Relaxed structures: P63mc BeO(10-10) on Fm-3m RbF(100)

4 cells of BeO(10-10) on 3 of RbF(100), with [1-210] along [001]; the film is strained by +3.9% and −4.0% in the plane and −0.3% along its normal. The learned potential PET-MAD placed the film on the substrate, for up to three pairs of terminations. DFT then relaxed up to 6 Å on each side of the interface, with the rest of the substrate held and the rest of the film rigid, and the same atoms of each slab alone.

The interface (56 Be, 21 F, 56 O and 21 Rb atoms), relaxed in r2SCAN+rVV10:
154
Lattice="3.9514 3.9514 0 -7.9028 3.9514 0 0 0 48" pbc="T T F"
Rb 0 0.001 6.895
F -1.976 1.975 6.948
F 1.975 1.975 6.948
Rb -3.951 3.952 6.895
Rb 0 3.952 6.895
F -1.976 5.927 6.948
F 0.001 0.005 9.669
Rb -1.966 1.984 9.7
Rb 1.985 1.984 9.7
F -3.951 3.956 9.669
F 0.001 3.956 9.669
Rb -1.966 5.936 9.7
Rb 0 0 12.495
F -1.976 1.976 12.495
F 1.976 1.976 12.495
Rb -3.951 3.951 12.495
Rb 0 3.951 12.495
F -1.976 5.927 12.495
F 0 0 15.289
Rb -1.976 1.976 15.289
Rb 1.976 1.976 15.289
F -3.951 3.951 15.289
F 0 3.951 15.289
Rb -1.976 5.927 15.289
Rb 0 0 18.083
F -1.976 1.976 18.083
F 1.976 1.976 18.083
Rb -3.951 3.951 18.083
Rb 0 3.951 18.083
F -1.976 5.927 18.083
Rb -1.944 1.965 20.847
F 3.91 3.971 20.849
Rb -5.885 5.867 20.817
F -3.883 3.865 20.91
Rb -1.99 5.926 20.871
F 0.029 3.945 20.992
F -5.951 5.86 23.412
F -1.973 5.856 23.511
Rb -3.934 7.806 23.702
Rb -3.997 3.932 23.82
Rb 0.07 3.922 23.847
F -1.685 1.915 24.825
Be -1.895 2.243 26.349
O 0.054 0.335 26.526
O 2.017 2.335 26.524
O -2.975 3.362 26.514
O -0.952 5.301 26.534
Be 0.08 4.262 26.849
Be -4.855 5.25 26.816
Be -2.861 7.204 26.817
Be 0.66 1.704 27.138
Be -4.242 2.682 27.185
O -0.487 2.836 27.179
Be 2.64 3.683 27.157
O -5.408 3.827 27.248
Be -2.29 4.633 27.17
O 1.501 4.821 27.206
O -3.433 5.8 27.25
O 1.008 1.357 28.823
O -3.925 2.345 28.828
Be -0.838 3.158 28.801
O 2.987 3.333 28.827
O -1.953 4.314 28.823
Be 1.18 5.177 28.809
Be -5.763 4.178 28.865
Be -3.785 6.153 28.866
O 0.51 3.828 29.54
Be -0.317 0.709 29.562
O -1.458 1.848 29.559
Be 1.652 2.689 29.558
Be -3.271 3.663 29.561
O -4.422 4.813 29.564
Be -1.292 5.633 29.561
O -2.444 6.787 29.564
O 0.022 0.368 31.141
Be -1.803 2.194 31.126
O 1.997 2.344 31.141
O -2.942 3.331 31.141
Be 0.173 4.17 31.126
Be -4.766 5.158 31.126
O -0.966 5.307 31.141
Be -2.79 7.133 31.126
Be 0.667 1.7 31.897
Be -4.272 2.688 31.897
O -0.472 2.837 31.882
Be 2.643 3.676 31.897
O -5.411 3.825 31.882
Be -2.296 4.664 31.897
O 1.504 4.813 31.882
O -3.435 5.801 31.882
Be -0.815 3.182 33.448
Be -5.754 4.17 33.448
Be 1.161 5.158 33.448
Be -3.778 6.146 33.448
O 1.01 1.356 33.463
O -3.93 2.344 33.463
O 2.985 3.331 33.463
O -1.954 4.319 33.463
Be -0.32 0.712 34.22
O -1.46 1.849 34.205
Be 1.655 2.688 34.22
Be -3.284 3.676 34.22
O 0.516 3.825 34.205
O -4.423 4.813 34.205
Be -1.308 5.652 34.22
O -2.448 6.789 34.205
O 0.022 0.368 35.785
Be -1.803 2.194 35.77
O 1.997 2.344 35.785
O -2.942 3.331 35.785
Be 0.173 4.17 35.77
Be -4.766 5.158 35.77
O -0.966 5.307 35.785
Be -2.79 7.133 35.77
Be 0.667 1.7 36.542
Be -4.272 2.688 36.542
O -0.472 2.837 36.527
Be 2.643 3.676 36.542
O -5.411 3.825 36.527
Be -2.296 4.664 36.542
O 1.504 4.813 36.527
O -3.435 5.801 36.527
O 1.014 1.353 38.107
O -3.926 2.341 38.107
Be -0.806 3.172 38.1
O 2.99 3.329 38.107
Be -5.745 4.16 38.1
O -1.95 4.317 38.107
Be 1.17 5.148 38.1
Be -3.769 6.136 38.1
Be -0.324 0.716 38.815
O -1.456 1.847 38.835
Be 1.651 2.692 38.815
Be -3.288 3.68 38.815
O 0.52 3.822 38.835
O -4.42 4.81 38.835
Be -1.312 5.655 38.815
O -2.444 6.786 38.835
O 0.025 0.365 40.436
O 2.001 2.341 40.436
O -2.938 3.328 40.436
O -0.963 5.304 40.436
Be -1.79 2.18 40.5
Be 0.186 4.155 40.5
Be -4.753 5.143 40.5
Be -2.778 7.119 40.5
Be 0.586 1.781 40.905
Be -4.353 2.768 40.905
Be 2.562 3.756 40.905
Be -2.378 4.744 40.905
O -0.46 2.825 41.128
O -5.399 3.813 41.128
O 1.516 4.801 41.128
O -3.424 5.789 41.128

The strained slab of P63mc BeO(10-10) alone (56 Be and 56 O atoms), relaxed in r2SCAN+rVV10:
112
Lattice="3.9514 3.9514 0 -7.9028 3.9514 0 0 0 28" pbc="T T F"
O 0.033 0.357 6.695
O 2.008 2.332 6.695
O -2.931 3.32 6.695
O -0.955 5.296 6.695
Be -1.887 2.276 6.91
Be 0.089 4.252 6.91
Be -4.85 5.24 6.91
Be -2.874 7.215 6.91
Be 0.677 1.688 7.315
Be -4.262 2.676 7.315
Be 2.652 3.664 7.315
Be -2.287 4.652 7.315
O -0.472 2.837 7.384
O -5.411 3.825 7.384
O 1.504 4.813 7.384
O -3.435 5.801 7.384
O 1.012 1.354 8.992
O -3.927 2.342 8.992
Be -0.82 3.185 9.009
O 2.988 3.329 8.992
Be -5.759 4.173 9.009
O -1.952 4.317 8.992
Be 1.156 5.161 9.009
Be -3.783 6.149 9.009
Be -0.312 0.701 9.726
O -1.458 1.848 9.722
Be 1.664 2.677 9.726
Be -3.275 3.665 9.726
O 0.518 3.824 9.722
O -4.422 4.812 9.722
Be -1.299 5.641 9.726
O -2.446 6.787 9.722
O 0.023 0.367 11.306
Be -1.802 2.193 11.291
O 1.998 2.343 11.306
O -2.941 3.33 11.306
Be 0.174 4.169 11.291
Be -4.765 5.157 11.291
O -0.965 5.306 11.306
Be -2.79 7.133 11.291
O -0.471 2.836 12.048
O -5.41 3.824 12.048
O 1.505 4.812 12.048
O -3.434 5.8 12.048
Be 0.668 1.699 12.063
Be -4.271 2.687 12.063
Be 2.644 3.675 12.063
Be -2.295 4.663 12.063
O 1.01 1.355 13.629
O -3.929 2.342 13.629
Be -0.814 3.181 13.614
O 2.986 3.33 13.629
Be -5.753 4.169 13.614
O -1.953 4.318 13.629
Be 1.162 5.157 13.614
Be -3.777 6.145 13.614
Be -0.319 0.711 14.385
O -1.459 1.848 14.37
Be 1.656 2.687 14.385
Be -3.283 3.675 14.385
O 0.517 3.824 14.37
O -4.422 4.812 14.37
Be -1.307 5.651 14.385
O -2.447 6.788 14.37
Be -1.802 2.193 15.936
Be 0.174 4.169 15.936
Be -4.765 5.157 15.936
Be -2.79 7.133 15.936
O 0.023 0.367 15.951
O 1.998 2.343 15.951
O -2.941 3.33 15.951
O -0.965 5.306 15.951
Be 0.668 1.699 16.708
Be -4.271 2.687 16.708
O -0.471 2.836 16.692
Be 2.644 3.675 16.708
O -5.41 3.824 16.692
Be -2.295 4.663 16.708
O 1.505 4.812 16.692
O -3.434 5.8 16.692
O 1.015 1.352 18.272
O -3.925 2.34 18.272
Be -0.805 3.171 18.266
O 2.99 3.328 18.272
Be -5.744 4.159 18.266
O -1.949 4.316 18.272
Be 1.171 5.147 18.266
Be -3.769 6.135 18.266
Be -0.324 0.715 18.98
O -1.455 1.846 19.001
Be 1.652 2.691 18.98
Be -3.287 3.679 18.98
O 0.521 3.821 19.001
O -4.419 4.809 19.001
Be -1.311 5.654 18.98
O -2.443 6.785 19.001
O 0.026 0.364 20.601
O 2.002 2.34 20.601
O -2.937 3.327 20.601
O -0.962 5.303 20.601
Be -1.789 2.179 20.666
Be 0.187 4.154 20.666
Be -4.752 5.142 20.666
Be -2.777 7.118 20.666
Be 0.587 1.78 21.07
Be -4.352 2.767 21.07
Be 2.563 3.755 21.07
Be -2.377 4.743 21.07
O -0.459 2.824 21.293
O -5.398 3.812 21.293
O 1.517 4.8 21.293
O -3.423 5.788 21.293
